Relaxed structures from a DFT study of CoCl adsorbed on Si-terminated CoSi2(111) precovered with 2.7 Co per nm²

They can include metastable forms and reference structures, such as a clean host or a free molecule. Learned potentials proposed many of the starting structures, and made any amorphous part.

A slab (ClCo40Si72, net moment 1.7 μB), relaxed in rev-vdW-DF2 with the first 54 atoms held:
113
Lattice="11.3475 0 0 -5.6737 9.8272 0 0 0 27.5" pbc="T T F"
Si 0 2.184 6
Si 3.783 2.184 6
Si 7.565 2.184 6
Si -1.891 5.46 6
Si 1.891 5.46 6
Si 5.674 5.46 6
Si -3.782 8.735 6
Si 0 8.735 6
Si 3.783 8.735 6
Co 1.891 1.092 6.772
Co 5.674 1.092 6.772
Co 9.456 1.092 6.772
Co 0 4.368 6.772
Co 3.783 4.368 6.772
Co 7.565 4.368 6.772
Co -1.891 7.643 6.772
Co 1.891 7.643 6.772
Co 5.674 7.643 6.772
Si 0 0 7.544
Si 3.783 0 7.544
Si 7.565 0 7.544
Si -1.891 3.276 7.544
Si 1.891 3.276 7.544
Si 5.674 3.276 7.544
Si -3.783 6.552 7.544
Si 0 6.552 7.544
Si 3.783 6.552 7.544
Si 1.891 1.092 9.088
Si 5.674 1.092 9.088
Si 9.456 1.092 9.088
Si 0 4.368 9.088
Si 3.783 4.368 9.088
Si 7.565 4.368 9.088
Si -1.891 7.643 9.088
Si 1.891 7.643 9.088
Si 5.674 7.643 9.088
Co 0 0 9.861
Co 3.783 0 9.861
Co 7.565 0 9.861
Co -1.891 3.276 9.861
Co 1.891 3.276 9.861
Co 5.674 3.276 9.861
Co -3.783 6.552 9.861
Co 0 6.552 9.861
Co 3.783 6.552 9.861
Si 0 2.184 10.633
Si 3.783 2.184 10.633
Si 7.565 2.184 10.633
Si -1.891 5.46 10.633
Si 1.891 5.46 10.633
Si 5.674 5.46 10.633
Si -3.782 8.735 10.633
Si 0 8.735 10.633
Si 3.783 8.735 10.633
Si 1.918 3.248 12.178
Si -1.868 3.259 12.204
Si 5.698 3.261 12.186
Si -3.759 6.541 12.189
Si 0.017 6.536 12.177
Si 3.811 6.539 12.183
Si -5.639 9.826 12.184
Si -1.871 9.823 12.171
Si 1.917 9.816 12.185
Co 1.905 5.427 12.916
Co 5.698 5.445 12.948
Co -3.753 8.738 12.944
Co 0.003 8.73 12.932
Co 3.822 8.737 12.935
Co 0.033 2.17 12.968
Co 3.805 2.165 12.953
Co 7.575 2.166 12.96
Co -1.874 5.453 12.962
Si 9.476 1.091 13.737
Si 0.004 4.351 13.745
Si 3.809 4.364 13.736
Si 7.579 4.353 13.731
Si -1.867 7.626 13.747
Si 1.917 7.639 13.656
Si 5.688 7.627 13.73
Si 1.906 1.099 13.768
Si 5.699 1.076 13.759
Si 3.817 2.189 15.182
Si 1.941 5.458 15.155
Si 0.033 8.726 15.185
Si 3.82 8.721 15.25
Si -3.75 8.752 15.16
Si 0.08 2.17 15.291
Si 7.562 2.151 15.28
Si 5.679 5.449 15.267
Si -1.879 5.466 15.269
Co 1.923 7.632 15.913
Co 9.509 1.092 16.049
Co 7.584 4.358 16.045
Co 5.704 7.631 16.045
Co 5.68 1.026 16.113
Co 1.95 1.098 16.125
Co 0.041 4.349 16.069
Co 3.78 4.38 16.073
Co -1.856 7.672 16.086
Si -1.874 3.27 16.672
Si -0.052 6.496 16.703
Si 3.851 6.572 16.735
Si 7.655 0.021 16.751
Si 5.726 3.291 16.784
Si 7.576 6.492 16.809
Si 5.654 9.824 16.812
Si 1.867 3.309 16.99
Si -1.776 9.772 17.245
Co 3.812 2.206 17.39
Co -3.78 8.711 17.352
Co 1.911 5.605 17.458
Co 0.216 8.615 17.511
Cl 1.185 7.178 19.068

A slab (ClCo40Si72, net moment 1.2 μB), relaxed in rev-vdW-DF2 with the first 54 atoms held:
113
Lattice="11.3475 0 0 -5.6737 9.8272 0 0 0 27.5" pbc="T T F"
Si 0 2.184 6
Si 3.783 2.184 6
Si 7.565 2.184 6
Si -1.891 5.46 6
Si 1.891 5.46 6
Si 5.674 5.46 6
Si -3.782 8.735 6
Si 0 8.735 6
Si 3.783 8.735 6
Co 1.891 1.092 6.772
Co 5.674 1.092 6.772
Co 9.456 1.092 6.772
Co 0 4.368 6.772
Co 3.783 4.368 6.772
Co 7.565 4.368 6.772
Co -1.891 7.643 6.772
Co 1.891 7.643 6.772
Co 5.674 7.643 6.772
Si 0 0 7.544
Si 3.783 0 7.544
Si 7.565 0 7.544
Si -1.891 3.276 7.544
Si 1.891 3.276 7.544
Si 5.674 3.276 7.544
Si -3.783 6.552 7.544
Si 0 6.552 7.544
Si 3.783 6.552 7.544
Si 1.891 1.092 9.088
Si 5.674 1.092 9.088
Si 9.456 1.092 9.088
Si 0 4.368 9.088
Si 3.783 4.368 9.088
Si 7.565 4.368 9.088
Si -1.891 7.643 9.088
Si 1.891 7.643 9.088
Si 5.674 7.643 9.088
Co 0 0 9.861
Co 3.783 0 9.861
Co 7.565 0 9.861
Co -1.891 3.276 9.861
Co 1.891 3.276 9.861
Co 5.674 3.276 9.861
Co -3.783 6.552 9.861
Co 0 6.552 9.861
Co 3.783 6.552 9.861
Si 0 2.184 10.633
Si 3.783 2.184 10.633
Si 7.565 2.184 10.633
Si -1.891 5.46 10.633
Si 1.891 5.46 10.633
Si 5.674 5.46 10.633
Si -3.782 8.735 10.633
Si 0 8.735 10.633
Si 3.783 8.735 10.633
Si 5.694 3.247 12.178
Si -1.867 3.26 12.203
Si 1.914 3.259 12.185
Si -3.753 6.536 12.177
Si 0.023 6.541 12.188
Si 3.803 6.537 12.182
Si -5.65 9.817 12.183
Si -1.865 9.823 12.17
Si 1.906 9.825 12.184
Co 1.908 5.443 12.947
Co 5.7 5.426 12.92
Co -3.744 8.731 12.934
Co 0.013 8.738 12.943
Co 3.787 8.738 12.933
Co 0.03 2.166 12.963
Co 3.799 2.165 12.956
Co 7.575 2.169 12.964
Co -1.867 5.454 12.961
Si 9.47 1.091 13.738
Si 0.019 4.354 13.732
Si 3.789 4.365 13.739
Si 7.597 4.351 13.745
Si -1.878 7.626 13.745
Si 1.912 7.626 13.728
Si 5.682 7.641 13.66
Si 1.899 1.076 13.761
Si 5.697 1.099 13.767
Si 3.789 2.183 15.183
Si 5.666 5.457 15.158
Si -3.776 8.723 15.184
Si 3.793 8.72 15.245
Si 0.009 8.754 15.161
Si 0.051 2.15 15.28
Si 7.534 2.169 15.289
Si 1.932 5.445 15.262
Si -1.857 5.463 15.27
Co 5.687 7.629 15.921
Co 9.452 1.089 16.048
Co 0.029 4.356 16.046
Co 1.91 7.628 16.039
Co 1.93 1.018 16.118
Co 5.663 1.103 16.121
Co 7.567 4.347 16.071
Co 3.829 4.375 16.076
Co -1.89 7.669 16.083
Si -1.869 3.269 16.675
Si -3.686 6.492 16.715
Si 3.754 6.566 16.732
Si 11.299 0.02 16.752
Si 1.879 3.284 16.784
Si 0.027 6.493 16.807
Si 1.949 9.822 16.807
Si 5.74 3.304 16.996
Co 0.037 8.705 17.349
Si -1.954 9.771 17.251
Co 3.793 2.204 17.389
Co 5.694 5.598 17.459
Co -3.952 8.616 17.509
Cl 6.446 7.169 19.067

A slab (ClCo40Si72), relaxed in rev-vdW-DF2 with the first 54 atoms held:
113
Lattice="11.3475 0 0 -5.6737 9.8272 0 0 0 27.5" pbc="T T F"
Si 0 2.184 6
Si 3.783 2.184 6
Si 7.565 2.184 6
Si -1.891 5.46 6
Si 1.891 5.46 6
Si 5.674 5.46 6
Si -3.782 8.735 6
Si 0 8.735 6
Si 3.783 8.735 6
Co 1.891 1.092 6.772
Co 5.674 1.092 6.772
Co 9.456 1.092 6.772
Co 0 4.368 6.772
Co 3.783 4.368 6.772
Co 7.565 4.368 6.772
Co -1.891 7.643 6.772
Co 1.891 7.643 6.772
Co 5.674 7.643 6.772
Si 0 0 7.544
Si 3.783 0 7.544
Si 7.565 0 7.544
Si -1.891 3.276 7.544
Si 1.891 3.276 7.544
Si 5.674 3.276 7.544
Si -3.783 6.552 7.544
Si 0 6.552 7.544
Si 3.783 6.552 7.544
Si 1.891 1.092 9.088
Si 5.674 1.092 9.088
Si 9.456 1.092 9.088
Si 0 4.368 9.088
Si 3.783 4.368 9.088
Si 7.565 4.368 9.088
Si -1.891 7.643 9.088
Si 1.891 7.643 9.088
Si 5.674 7.643 9.088
Co 0 0 9.861
Co 3.783 0 9.861
Co 7.565 0 9.861
Co -1.891 3.276 9.861
Co 1.891 3.276 9.861
Co 5.674 3.276 9.861
Co -3.783 6.552 9.861
Co 0 6.552 9.861
Co 3.783 6.552 9.861
Si 0 2.184 10.633
Si 3.783 2.184 10.633
Si 7.565 2.184 10.633
Si -1.891 5.46 10.633
Si 1.891 5.46 10.633
Si 5.674 5.46 10.633
Si -3.782 8.735 10.633
Si 0 8.735 10.633
Si 3.783 8.735 10.633
Si -1.873 3.265 12.205
Si 1.915 3.255 12.185
Si 5.696 3.255 12.176
Si -3.754 6.542 12.176
Si 0.015 6.537 12.189
Si 3.807 6.537 12.18
Si -5.644 9.817 12.185
Si -1.865 9.812 12.171
Si 1.911 9.822 12.189
Co 3.808 2.157 12.942
Co 1.902 5.44 12.937
Co 5.709 5.439 12.918
Co -3.747 8.727 12.942
Co 0.012 8.728 12.947
Co 3.804 8.736 12.937
Co 0.024 2.17 12.956
Co 7.575 2.176 12.967
Co -1.88 5.455 12.967
Si 1.897 1.089 13.748
Si 9.47 1.089 13.735
Si 0.01 4.357 13.735
Si 3.793 4.368 13.712
Si 1.927 7.622 13.725
Si 5.678 7.634 13.712
Si 5.705 1.089 13.762
Si 7.589 4.354 13.766
Si -1.873 7.617 13.762
Si 3.796 2.171 15.164
Si 5.658 5.468 15.154
Si -3.765 8.73 15.164
Si 0.021 8.724 15.171
Si 0.045 2.158 15.274
Si 7.544 2.175 15.294
Si 1.925 5.443 15.254
Si -1.894 5.482 15.294
Si 3.814 8.714 15.254
Co 9.463 1.088 16.041
Co 0.007 4.363 16.041
Co 3.812 4.369 16.016
Co 1.935 7.618 16.025
Co 5.687 7.617 16.017
Co 1.924 1.073 16.087
Co 5.671 1.079 16.11
Co 7.546 4.378 16.103
Co -1.881 7.652 16.109
Si -1.886 3.272 16.674
Si 11.296 0.006 16.787
Si 1.861 3.317 16.787
Si 0.046 6.494 16.805
Si 3.756 6.566 16.794
Si 1.965 9.816 16.805
Si 5.758 3.234 16.942
Si -3.703 6.5 16.941
Si -1.874 9.817 17.19
Co 3.775 2.242 17.367
Co 5.681 5.456 17.441
Co -3.837 8.713 17.367
Co 0.073 8.693 17.368
Cl 4.297 6.263 19.049

A slab (ClCo40Si72, net moment 0.4 μB), relaxed in rev-vdW-DF2 with the first 54 atoms held:
113
Lattice="11.3475 0 0 -5.6737 9.8272 0 0 0 27.5" pbc="T T F"
Si 0 2.184 6
Si 3.783 2.184 6
Si 7.565 2.184 6
Si -1.891 5.46 6
Si 1.891 5.46 6
Si 5.674 5.46 6
Si -3.782 8.735 6
Si 0 8.735 6
Si 3.783 8.735 6
Co 1.891 1.092 6.772
Co 5.674 1.092 6.772
Co 9.456 1.092 6.772
Co 0 4.368 6.772
Co 3.783 4.368 6.772
Co 7.565 4.368 6.772
Co -1.891 7.643 6.772
Co 1.891 7.643 6.772
Co 5.674 7.643 6.772
Si 0 0 7.544
Si 3.783 0 7.544
Si 7.565 0 7.544
Si -1.891 3.276 7.544
Si 1.891 3.276 7.544
Si 5.674 3.276 7.544
Si -3.783 6.552 7.544
Si 0 6.552 7.544
Si 3.783 6.552 7.544
Si 1.891 1.092 9.088
Si 5.674 1.092 9.088
Si 9.456 1.092 9.088
Si 0 4.368 9.088
Si 3.783 4.368 9.088
Si 7.565 4.368 9.088
Si -1.891 7.643 9.088
Si 1.891 7.643 9.088
Si 5.674 7.643 9.088
Co 0 0 9.861
Co 3.783 0 9.861
Co 7.565 0 9.861
Co -1.891 3.276 9.861
Co 1.891 3.276 9.861
Co 5.674 3.276 9.861
Co -3.783 6.552 9.861
Co 0 6.552 9.861
Co 3.783 6.552 9.861
Si 0 2.184 10.633
Si 3.783 2.184 10.633
Si 7.565 2.184 10.633
Si -1.891 5.46 10.633
Si 1.891 5.46 10.633
Si 5.674 5.46 10.633
Si -3.782 8.735 10.633
Si 0 8.735 10.633
Si 3.783 8.735 10.633
Si -1.873 3.265 12.187
Si 1.917 3.264 12.176
Si 5.699 3.262 12.188
Si -3.757 6.537 12.188
Si 0.023 6.536 12.186
Si 3.812 6.534 12.193
Si -5.65 9.811 12.176
Si -1.87 9.815 12.174
Si 1.916 9.815 12.186
Co 0.024 2.17 12.937
Co 3.803 2.169 12.947
Co 1.908 5.441 12.94
Co 5.706 5.441 12.947
Co -3.759 8.725 12.947
Co 0.014 8.727 12.932
Co 3.807 8.73 12.94
Co 7.581 2.168 12.959
Co -1.87 5.453 12.959
Si 1.902 1.086 13.741
Si 5.703 1.091 13.747
Si 9.468 1.085 13.734
Si 7.597 4.349 13.745
Si 0.013 4.361 13.733
Si 3.801 4.37 13.735
Si -1.876 7.619 13.747
Si 1.923 7.625 13.719
Si 5.681 7.627 13.735
Si 3.776 2.128 15.173
Si 0.054 2.153 15.176
Si 0.011 8.729 15.151
Si -3.737 8.769 15.173
Si 7.558 2.145 15.282
Si 1.904 5.44 15.252
Si 5.699 5.445 15.26
Si -1.86 5.485 15.282
Si 3.806 8.734 15.252
Co 9.474 1.094 16.041
Co 0.008 4.351 16.041
Co 1.921 7.627 16.026
Co 1.903 1.085 16.088
Co 5.677 1.068 16.084
Co 7.608 4.343 16.064
Co 3.8 4.365 16.052
Co 5.685 7.63 16.052
Co -1.869 7.653 16.084
Si 3.799 6.543 16.632
Si 5.746 3.313 16.817
Si 0.041 6.491 16.786
Si 7.569 6.471 16.817
Si 1.964 9.823 16.786
Si 9.419 3.297 16.886
Si 1.91 3.35 16.921
Si 5.618 9.774 16.921
Si 3.782 0.001 17.127
Co 0.001 2.183 17.434
Co 3.839 2.249 17.376
Co -3.811 8.654 17.376
Co 0.066 8.697 17.361
Cl -1.392 2.989 19.087

A slab (ClCo40Si72, net moment 0.6 μB), relaxed in rev-vdW-DF2 with the first 54 atoms held:
113
Lattice="11.3475 0 0 -5.6737 9.8272 0 0 0 27.5" pbc="T T F"
Si 0 2.184 6
Si 3.783 2.184 6
Si 7.565 2.184 6
Si -1.891 5.46 6
Si 1.891 5.46 6
Si 5.674 5.46 6
Si -3.782 8.735 6
Si 0 8.735 6
Si 3.783 8.735 6
Co 1.891 1.092 6.772
Co 5.674 1.092 6.772
Co 9.456 1.092 6.772
Co 0 4.368 6.772
Co 3.783 4.368 6.772
Co 7.565 4.368 6.772
Co -1.891 7.643 6.772
Co 1.891 7.643 6.772
Co 5.674 7.643 6.772
Si 0 0 7.544
Si 3.783 0 7.544
Si 7.565 0 7.544
Si -1.891 3.276 7.544
Si 1.891 3.276 7.544
Si 5.674 3.276 7.544
Si -3.783 6.552 7.544
Si 0 6.552 7.544
Si 3.783 6.552 7.544
Si 1.891 1.092 9.088
Si 5.674 1.092 9.088
Si 9.456 1.092 9.088
Si 0 4.368 9.088
Si 3.783 4.368 9.088
Si 7.565 4.368 9.088
Si -1.891 7.643 9.088
Si 1.891 7.643 9.088
Si 5.674 7.643 9.088
Co 0 0 9.861
Co 3.783 0 9.861
Co 7.565 0 9.861
Co -1.891 3.276 9.861
Co 1.891 3.276 9.861
Co 5.674 3.276 9.861
Co -3.783 6.552 9.861
Co 0 6.552 9.861
Co 3.783 6.552 9.861
Si 0 2.184 10.633
Si 3.783 2.184 10.633
Si 7.565 2.184 10.633
Si -1.891 5.46 10.633
Si 1.891 5.46 10.633
Si 5.674 5.46 10.633
Si -3.782 8.735 10.633
Si 0 8.735 10.633
Si 3.783 8.735 10.633
Si -1.863 3.263 12.203
Si 1.915 3.257 12.177
Si 5.7 3.259 12.185
Si -3.753 6.538 12.188
Si 0.018 6.54 12.178
Si 3.811 6.54 12.183
Si -5.645 9.819 12.187
Si -1.87 9.813 12.172
Si 1.914 9.816 12.186
Co 3.8 2.159 12.939
Co 1.902 5.442 12.918
Co 5.704 5.443 12.939
Co 0.009 8.726 12.941
Co 3.806 8.735 12.94
Co 0.031 2.171 12.967
Co 7.583 2.169 12.952
Co -1.867 5.455 12.964
Co -3.752 8.729 12.951
Si 5.703 1.088 13.743
Si 9.476 1.089 13.733
Si 0.011 4.354 13.745
Si 3.805 4.364 13.711
Si 7.589 4.356 13.731
Si 1.919 7.635 13.712
Si 5.678 7.626 13.729
Si 1.898 1.091 13.761
Si -1.87 7.617 13.762
Si 3.806 2.175 15.162
Si 1.939 5.464 15.164
Si -3.752 8.729 15.171
Si 0.022 8.727 15.165
Si 0.064 2.17 15.288
Si 7.563 2.156 15.272
Si 5.683 5.445 15.254
Si -1.85 5.483 15.287
Si 3.797 8.713 15.253
Co 9.492 1.086 16.042
Co 3.784 4.365 16.023
Co 7.6 4.361 16.038
Co 1.914 7.612 16.022
Co 5.68 7.621 16.04
Co 1.938 1.074 16.113
Co 5.681 1.075 16.077
Co 0.058 4.376 16.062
Co -1.865 7.652 16.113
Si -1.856 3.274 16.669
Si 3.826 6.553 16.716
Si 7.651 0.003 16.777
Si 5.739 3.321 16.779
Si 7.56 6.483 16.811
Si 5.636 9.823 16.81
Si 1.862 3.253 16.898
Si -0.014 6.505 16.896
Si -1.871 9.813 17.19
Co 3.835 2.236 17.372
Co -3.829 8.686 17.37
Co 0.091 8.719 17.371
Co 1.942 5.467 17.558
Cl 2.118 5.582 19.671

A slab (Co39Si72, net moment 2.5 μB), relaxed in rev-vdW-DF2 with the first 54 atoms held:
111
Lattice="11.3475 0 0 -5.6737 9.8272 0 0 0 27.5" pbc="T T F"
Si 0 2.184 6
Si 3.783 2.184 6
Si 7.565 2.184 6
Si -1.891 5.46 6
Si 1.891 5.46 6
Si 5.674 5.46 6
Si -3.782 8.735 6
Si 0 8.735 6
Si 3.783 8.735 6
Co 1.891 1.092 6.772
Co 5.674 1.092 6.772
Co 9.456 1.092 6.772
Co 0 4.368 6.772
Co 3.783 4.368 6.772
Co 7.565 4.368 6.772
Co -1.891 7.643 6.772
Co 1.891 7.643 6.772
Co 5.674 7.643 6.772
Si 0 0 7.544
Si 3.783 0 7.544
Si 7.565 0 7.544
Si -1.891 3.276 7.544
Si 1.891 3.276 7.544
Si 5.674 3.276 7.544
Si -3.783 6.552 7.544
Si 0 6.552 7.544
Si 3.783 6.552 7.544
Si 1.891 1.092 9.088
Si 5.674 1.092 9.088
Si 9.456 1.092 9.088
Si 0 4.368 9.088
Si 3.783 4.368 9.088
Si 7.565 4.368 9.088
Si -1.891 7.643 9.088
Si 1.891 7.643 9.088
Si 5.674 7.643 9.088
Co 0 0 9.861
Co 3.783 0 9.861
Co 7.565 0 9.861
Co -1.891 3.276 9.861
Co 1.891 3.276 9.861
Co 5.674 3.276 9.861
Co -3.783 6.552 9.861
Co 0 6.552 9.861
Co 3.783 6.552 9.861
Si 0 2.184 10.633
Si 3.783 2.184 10.633
Si 7.565 2.184 10.633
Si -1.891 5.46 10.633
Si 1.891 5.46 10.633
Si 5.674 5.46 10.633
Si -3.782 8.735 10.633
Si 0 8.735 10.633
Si 3.783 8.735 10.633
Si -1.866 3.262 12.204
Si 1.915 3.258 12.185
Si 5.701 3.259 12.186
Si -3.754 6.537 12.186
Si 0.022 6.538 12.186
Si 3.808 6.537 12.191
Si -5.646 9.817 12.185
Si -1.866 9.813 12.171
Si 1.914 9.816 12.186
Co 3.805 2.16 12.938
Co 1.901 5.44 12.934
Co 5.707 5.441 12.935
Co -3.751 8.729 12.938
Co 0.014 8.728 12.938
Co 3.805 8.738 12.934
Co 0.029 2.168 12.962
Co 7.581 2.167 12.959
Co -1.868 5.455 12.959
Si 1.899 1.088 13.749
Si 5.705 1.088 13.748
Si 9.475 1.09 13.739
Si 0.012 4.353 13.739
Si 3.8 4.37 13.715
Si 7.591 4.353 13.736
Si -1.871 7.619 13.747
Si 1.922 7.626 13.714
Si 5.681 7.628 13.715
Si 3.804 2.159 15.157
Si 1.919 5.449 15.247
Si -3.75 8.729 15.157
Si 0.01 8.731 15.158
Si 3.807 8.718 15.247
Si 0.06 2.15 15.283
Si 7.555 2.15 15.283
Si 5.694 5.449 15.25
Si -1.867 5.486 15.283
Co 3.807 4.361 16.023
Co 7.593 4.352 16.049
Co 1.922 7.627 16.019
Co 5.693 7.628 16.023
Co 1.942 1.063 16.094
Co 5.672 1.069 16.093
Co 9.482 1.083 16.052
Co 0.021 4.351 16.052
Co -1.871 7.657 16.092
Si 3.804 6.54 16.634
Si -1.871 3.265 16.68
Si 1.873 3.314 16.804
Si 5.736 3.316 16.806
Si 0.044 6.483 16.799
Si 7.561 6.48 16.805
Si 1.973 9.825 16.799
Si 5.633 9.824 16.805
Si -1.866 9.814 17.189
Co 3.802 2.25 17.364
Co -3.827 8.687 17.364
Co 0.087 8.685 17.363
